Relaxed structures: P63/mmc InSe(0001) on C2/c SrSiO3(100)

11 cells of InSe(0001) on 2 of SrSiO3(100), with [5-4-10] along [001]; the film is strained by +3.5% and −3.1% in the plane and −0.1% along its normal. The learned potential PET-MAD placed the film on the substrate, for up to three pairs of terminations. DFT then relaxed up to 6 Å on each side of the interface, with the rest of the substrate held and the rest of the film rigid, and the same atoms of each slab alone.

The interface (66 In, 144 O, 66 Se, 48 Si and 48 Sr atoms), relaxed in r2SCAN+rVV10:
372
Lattice="0 10.8777 0 -14.2388 0 0 0 0 60.48" pbc="T T F"
Sr -8.569 2.992 6.752
Sr -1.45 2.992 6.752
O -8.033 7.157 6.919
O -0.913 7.157 6.919
O -13.529 1.945 6.959
O -6.41 1.945 6.959
Si -13.877 0.789 8.021
Si -6.757 0.789 8.021
O -7.654 4.634 8.013
O -0.534 4.634 8.013
Si -7.363 6.24 7.988
Si -0.243 6.24 7.988
O -13.575 10.13 8.039
O -6.456 10.13 8.039
O -8.459 0.897 8.11
O -1.34 0.897 8.11
O -12.825 6.303 8.185
O -5.706 6.303 8.185
Sr -8.826 8.992 8.39
Sr -1.707 8.992 8.39
Sr -12.428 3.714 8.642
Sr -5.308 3.714 8.642
O -10.174 2.702 8.675
O -3.055 2.702 8.675
O -10.952 8.087 9.069
O -3.832 8.087 9.069
Si -9.483 1.405 9.338
Si -2.363 1.405 9.338
Si -11.817 6.818 9.408
Si -4.698 6.818 9.408
O -13.292 1.409 9.472
O -6.172 1.409 9.472
O -7.981 6.758 9.473
O -0.861 6.758 9.473
O -10.229 0.137 9.9
O -3.11 0.137 9.9
O -11.147 5.458 9.956
O -4.027 5.458 9.956
Sr -12.344 9.872 10.309
Sr -5.225 9.872 10.309
Sr -8.933 4.573 10.463
Sr -1.813 4.573 10.463
O -8.506 1.956 10.57
O -1.386 1.956 10.57
O -12.839 7.297 10.663
O -5.719 7.297 10.663
Si -13.978 1.991 10.869
Si -6.858 1.991 10.869
O -13.587 3.54 10.914
O -6.468 3.54 10.914
Si -7.366 7.415 10.868
Si -0.246 7.415 10.868
O -7.745 8.963 10.866
O -0.626 8.963 10.866
O -13.674 0.951 12.023
O -6.555 0.951 12.023
O -7.753 6.378 12.017
O -0.634 6.378 12.017
Sr -12.459 5.245 12.287
Sr -5.339 5.245 12.287
Sr -8.899 10.683 12.287
Sr -1.78 10.683 12.287
O -10.003 4.111 12.595
O -2.884 4.111 12.595
O -11.355 9.55 12.595
O -4.236 9.55 12.595
O -10.022 1.493 13.694
O -2.903 1.493 13.694
Si -10.376 3.049 13.723
Si -3.256 3.049 13.723
O -11.336 6.932 13.694
O -4.216 6.932 13.694
Si -10.982 8.488 13.723
Si -3.863 8.488 13.723
O -12.031 3.151 13.919
O -4.912 3.151 13.919
O -9.327 8.59 13.919
O -2.208 8.59 13.919
Sr -12.52 0.532 14.156
Sr -5.401 0.532 14.156
Sr -8.838 5.971 14.156
Sr -1.718 5.971 14.156
O -13.779 4.958 14.606
O -6.659 4.958 14.606
O -7.579 10.397 14.606
O -0.46 10.397 14.606
Si -13.047 3.652 15.145
O -9.738 3.652 15.145
Si -5.928 3.652 15.145
O -2.618 3.652 15.145
O -11.621 9.091 15.145
Si -8.311 9.091 15.145
O -4.501 9.091 15.145
Si -1.192 9.091 15.145
O -13.779 2.345 15.685
O -6.659 2.345 15.685
O -7.579 7.784 15.685
O -0.46 7.784 15.685
Sr -8.838 1.332 16.135
Sr -1.718 1.332 16.135
Sr -12.52 6.771 16.135
Sr -5.401 6.771 16.135
O -12.031 4.153 16.371
O -4.912 4.153 16.371
O -9.327 9.591 16.371
O -2.208 9.591 16.371
O -11.336 0.372 16.597
O -4.216 0.372 16.597
Si -10.376 4.255 16.568
Si -3.256 4.255 16.568
O -10.022 5.81 16.597
O -2.903 5.81 16.597
Si -10.982 9.694 16.568
Si -3.863 9.694 16.568
O -10.003 3.193 17.696
O -2.884 3.193 17.696
O -11.355 8.632 17.696
O -4.236 8.632 17.696
Sr -12.459 2.059 18.004
Sr -5.339 2.059 18.004
Sr -8.899 7.498 18.004
Sr -1.78 7.498 18.004
O -7.795 0.925 18.312
O -0.676 0.925 18.312
O -13.563 6.364 18.312
O -6.443 6.364 18.312
O -13.582 3.746 19.411
O -6.463 3.746 19.411
Si -13.935 5.302 19.44
Si -6.816 5.302 19.44
O -7.776 9.185 19.411
O -0.657 9.185 19.411
Si -7.423 10.741 19.44
Si -0.303 10.741 19.44
O -8.471 5.404 19.637
O -1.352 5.404 19.637
O -12.887 10.843 19.637
O -5.767 10.843 19.637
Sr -8.961 2.785 19.873
Sr -1.841 2.785 19.873
Sr -12.398 8.224 19.873
Sr -5.278 8.224 19.873
O -11.139 1.773 20.323
O -4.02 1.773 20.323
O -10.219 7.211 20.323
O -3.1 7.211 20.323
Si -11.871 0.466 20.863
O -8.061 0.466 20.863
Si -4.751 0.466 20.863
O -0.942 0.466 20.863
O -13.297 5.905 20.863
Si -9.488 5.905 20.863
O -6.178 5.905 20.863
Si -2.368 5.905 20.863
O -10.219 4.599 21.402
O -3.1 4.599 21.402
O -11.139 10.037 21.402
O -4.02 10.037 21.402
Sr -12.398 3.586 21.852
Sr -5.278 3.586 21.852
Sr -8.961 9.025 21.852
Sr -1.841 9.025 21.852
O -12.887 0.967 22.088
O -5.767 0.967 22.088
O -8.471 6.406 22.088
O -1.352 6.406 22.088
Si -7.423 1.069 22.285
Si -0.303 1.069 22.285
O -7.776 2.625 22.314
O -0.657 2.625 22.314
Si -13.935 6.508 22.285
Si -6.816 6.508 22.285
O -13.582 8.064 22.314
O -6.463 8.064 22.314
O -7.795 0.007 23.413
O -0.676 0.007 23.413
O -13.563 5.446 23.413
O -6.443 5.446 23.413
Sr -8.899 4.312 23.721
Sr -1.78 4.312 23.721
Sr -12.459 9.751 23.721
Sr -5.339 9.751 23.721
O -11.316 3.183 24.02
O -4.2 3.171 24.007
O -10.083 8.605 23.976
O -3.005 8.596 23.952
O -11.304 0.585 25.146
O -4.179 0.569 25.134
Si -3.807 2.121 25.143
O -10.016 6.014 25.118
O -2.912 6.013 25.09
Si -10.404 7.567 25.128
Si -3.308 7.563 25.113
Si -10.93 2.136 25.162
O -2.163 2.246 25.357
O -9.286 2.257 25.38
O -12.056 7.606 25.381
O -4.955 7.596 25.405
Sr -5.386 4.975 25.549
Sr -12.501 4.985 25.554
Sr -8.785 10.562 25.681
Sr -1.679 10.551 25.671
O -13.794 9.438 26.015
O -7.599 4.104 26.089
O -0.47 4.087 26.062
O -6.659 9.448 26.075
O -9.741 8.172 26.529
O -2.622 8.178 26.495
Si -8.264 2.741 26.633
O -4.433 2.738 26.552
Si -1.137 2.725 26.606
O -11.557 2.763 26.569
Si -13.057 8.165 26.585
Si -5.935 8.158 26.629
O -7.397 1.468 26.977
O -0.274 1.45 26.951
O -13.766 6.868 27.216
O -6.658 6.867 27.262
Sr -8.903 5.858 27.415
Sr -1.765 5.854 27.368
Sr -12.392 0.511 27.571
Sr -5.271 0.515 27.588
O -2.151 3.228 27.831
O -12.043 8.696 27.806
O -4.902 8.654 27.848
O -9.286 3.253 27.852
O -4.107 4.899 27.918
Si -10.942 3.304 28.039
Si -3.805 3.307 28.002
O -11.274 4.894 28.011
Si -10.35 8.793 27.967
Si -3.205 8.755 27.964
O -10.018 10.33 27.988
O -2.891 10.296 28.004
O -10.039 7.645 29.04
O -2.845 7.573 28.984
O -11.553 2.344 29.128
O -4.453 2.409 29.117
Sr -5.083 6.526 29.193
Sr -12.254 6.615 29.203
Se -1.682 0.02 31.435
Se -9.393 1.928 31.395
Se -13.338 3.011 31.429
Se -2.95 3.992 31.447
Se -5.574 0.968 31.469
Se -6.856 4.986 31.541
Se -8.127 8.891 31.478
Se -12.043 9.875 31.454
Se -0.346 6.916 31.567
Se -10.704 5.854 31.774
Se -4.282 7.954 31.82
In -11.631 1.361 32.643
In -1.271 2.315 32.728
In -5.141 3.267 32.688
In -7.762 0.32 32.766
In -9.007 4.094 32.82
In -2.563 6.188 32.829
In -10.333 8.294 32.761
In -0.024 9.302 32.762
In -3.854 10.372 32.816
In -13.004 5.19 32.885
In -6.581 7.288 32.901
In -11.647 1.322 35.503
In -1.3 2.309 35.543
In -5.174 3.292 35.526
In -7.769 0.329 35.556
In -9.057 4.274 35.593
In -12.962 5.266 35.626
In -2.585 6.257 35.595
In -6.497 7.247 35.634
In -10.358 8.255 35.559
In -0.003 9.234 35.562
In -3.883 10.234 35.584
Se -1.672 0.001 36.828
Se -5.555 0.99 36.828
Se -9.438 1.979 36.828
Se -13.322 2.968 36.828
Se -2.966 3.957 36.828
Se -6.85 4.946 36.828
Se -10.733 5.935 36.828
Se -0.378 6.924 36.828
Se -4.261 7.913 36.828
Se -8.144 8.902 36.828
Se -12.027 9.89 36.828
Se -7.789 0.327 39.961
Se -11.673 1.315 39.961
Se -1.317 2.304 39.961
Se -5.2 3.293 39.961
Se -9.084 4.282 39.961
Se -12.967 5.271 39.961
Se -2.611 6.26 39.961
Se -6.495 7.249 39.961
Se -10.378 8.238 39.961
Se -0.023 9.226 39.961
Se -3.906 10.215 39.961
In -5.576 0.988 41.222
In -9.459 1.977 41.222
In -13.342 2.966 41.222
In -2.987 3.954 41.222
In -6.87 4.943 41.222
In -10.753 5.932 41.222
In -0.398 6.921 41.222
In -4.281 7.91 41.222
In -8.165 8.899 41.222
In -12.048 9.888 41.222
In -1.692 10.877 41.222
In -5.576 0.988 44.013
In -9.459 1.976 44.013
In -13.342 2.965 44.013
In -2.987 3.954 44.013
In -6.87 4.943 44.013
In -10.753 5.932 44.013
In -0.398 6.921 44.013
In -4.281 7.91 44.013
In -8.165 8.899 44.013
In -12.048 9.887 44.013
In -1.692 10.876 44.013
Se -7.789 0.326 45.274
Se -11.673 1.315 45.274
Se -1.317 2.304 45.274
Se -5.2 3.292 45.274
Se -9.084 4.281 45.274
Se -12.967 5.27 45.274
Se -2.612 6.259 45.274
Se -6.495 7.248 45.274
Se -10.378 8.237 45.274
Se -0.023 9.226 45.274
Se -3.906 10.215 45.274
Se -1.672 0.002 48.4
Se -5.555 0.991 48.4
Se -9.439 1.98 48.4
Se -13.322 2.969 48.4
Se -2.966 3.957 48.4
Se -6.85 4.946 48.4
Se -10.733 5.935 48.4
Se -0.378 6.924 48.4
Se -4.261 7.913 48.4
Se -8.144 8.902 48.4
Se -12.027 9.891 48.4
In -7.769 0.33 49.66
In -11.653 1.319 49.66
In -1.297 2.307 49.66
In -5.18 3.296 49.66
In -9.064 4.285 49.66
In -12.947 5.274 49.66
In -2.592 6.263 49.66
In -6.475 7.252 49.66
In -10.358 8.241 49.66
In -0.003 9.23 49.66
In -3.886 10.219 49.66
In -7.771 0.332 52.452
In -11.654 1.321 52.452
In -1.298 2.31 52.452
In -5.182 3.299 52.452
In -9.065 4.288 52.452
In -12.948 5.277 52.452
In -2.593 6.266 52.452
In -6.476 7.254 52.452
In -10.36 8.243 52.452
In -0.004 9.232 52.452
In -3.887 10.221 52.452
Se -1.674 0.005 53.717
Se -5.557 0.994 53.717
Se -9.441 1.983 53.717
Se -13.324 2.972 53.717
Se -2.969 3.961 53.717
Se -6.852 4.95 53.717
Se -10.735 5.939 53.717
Se -0.38 6.927 53.717
Se -4.263 7.916 53.717
Se -8.146 8.905 53.717
Se -12.03 9.894 53.717

The strained slab of P63/mmc InSe(0001) alone (66 In and 66 Se atoms), relaxed in r2SCAN+rVV10:
132
Lattice="0 10.8777 0 -14.2388 0 0 0 0 35.84" pbc="T T F"
Se -1.659 0.003 6.818
Se -5.543 0.99 6.817
Se -9.424 1.981 6.817
Se -13.308 2.969 6.819
Se -2.954 3.958 6.818
Se -6.836 4.947 6.818
Se -10.719 5.936 6.818
Se -0.364 6.925 6.818
Se -4.249 7.913 6.817
Se -8.131 8.902 6.817
Se -12.014 9.892 6.817
In -7.757 0.33 8.08
In -11.638 1.32 8.08
In -1.283 2.309 8.081
In -5.168 3.296 8.08
In -9.05 4.286 8.08
In -12.933 5.274 8.08
In -2.578 6.264 8.08
In -6.462 7.252 8.079
In -10.344 8.242 8.08
In -14.228 9.231 8.08
In -3.873 10.219 8.079
In -7.765 0.327 10.874
In -11.648 1.316 10.875
In -1.292 2.305 10.875
In -5.176 3.294 10.875
In -9.059 4.282 10.875
In -12.942 5.271 10.875
In -2.587 6.26 10.875
In -6.47 7.249 10.874
In -10.353 8.238 10.874
In -14.237 9.227 10.874
In -3.881 10.216 10.875
Se -5.549 0.988 12.134
Se -9.432 1.977 12.134
Se -13.315 2.966 12.134
Se -2.96 3.954 12.134
Se -6.843 4.943 12.134
Se -10.726 5.932 12.134
Se -0.371 6.921 12.134
Se -4.254 7.91 12.134
Se -8.137 8.899 12.134
Se -12.021 9.888 12.134
Se -1.665 10.877 12.134
Se -7.783 0.324 15.267
Se -11.666 1.313 15.267
Se -1.31 2.302 15.267
Se -5.194 3.29 15.267
Se -9.077 4.279 15.267
Se -12.96 5.268 15.267
Se -2.605 6.257 15.267
Se -6.488 7.246 15.267
Se -10.372 8.235 15.267
Se -0.016 9.224 15.267
Se -3.899 10.213 15.267
In -5.569 0.985 16.527
In -9.452 1.974 16.527
In -13.336 2.963 16.527
In -2.98 3.952 16.527
In -6.864 4.941 16.527
In -10.747 5.93 16.527
In -0.391 6.918 16.527
In -4.275 7.907 16.527
In -8.158 8.896 16.527
In -12.041 9.885 16.527
In -1.686 10.874 16.527
In -5.569 0.985 19.319
In -9.452 1.974 19.319
In -13.336 2.963 19.319
In -2.98 3.951 19.319
In -6.864 4.94 19.319
In -10.747 5.929 19.319
In -0.391 6.918 19.319
In -4.275 7.907 19.319
In -8.158 8.896 19.319
In -12.041 9.885 19.319
In -1.686 10.874 19.319
Se -7.783 0.323 20.58
Se -11.666 1.312 20.58
Se -1.31 2.301 20.58
Se -5.194 3.29 20.58
Se -9.077 4.279 20.58
Se -12.96 5.268 20.58
Se -2.605 6.257 20.58
Se -6.488 7.245 20.58
Se -10.372 8.234 20.58
Se -0.016 9.223 20.58
Se -3.899 10.212 20.58
Se -1.665 -0.001 23.706
Se -5.549 0.988 23.706
Se -9.432 1.977 23.706
Se -13.315 2.966 23.706
Se -2.96 3.955 23.706
Se -6.843 4.944 23.706
Se -10.726 5.933 23.706
Se -0.371 6.921 23.706
Se -4.254 7.91 23.706
Se -8.138 8.899 23.706
Se -12.021 9.888 23.706
In -7.763 0.327 24.966
In -11.646 1.316 24.966
In -1.29 2.305 24.966
In -5.174 3.294 24.966
In -9.057 4.283 24.966
In -12.941 5.271 24.966
In -2.585 6.26 24.966
In -6.468 7.249 24.966
In -10.352 8.238 24.966
In -14.235 9.227 24.966
In -3.879 10.216 24.966
In -7.764 0.33 27.758
In -11.647 1.319 27.758
In -1.292 2.307 27.758
In -5.175 3.296 27.758
In -9.058 4.285 27.758
In -12.942 5.274 27.758
In -2.586 6.263 27.758
In -6.47 7.252 27.758
In -10.353 8.241 27.758
In -14.236 9.23 27.758
In -3.881 10.219 27.758
Se -1.668 0.003 29.023
Se -5.551 0.992 29.023
Se -9.434 1.98 29.023
Se -13.318 2.969 29.023
Se -2.962 3.958 29.023
Se -6.845 4.947 29.023
Se -10.729 5.936 29.023
Se -0.373 6.925 29.023
Se -4.256 7.914 29.023
Se -8.14 8.903 29.023
Se -12.023 9.892 29.023
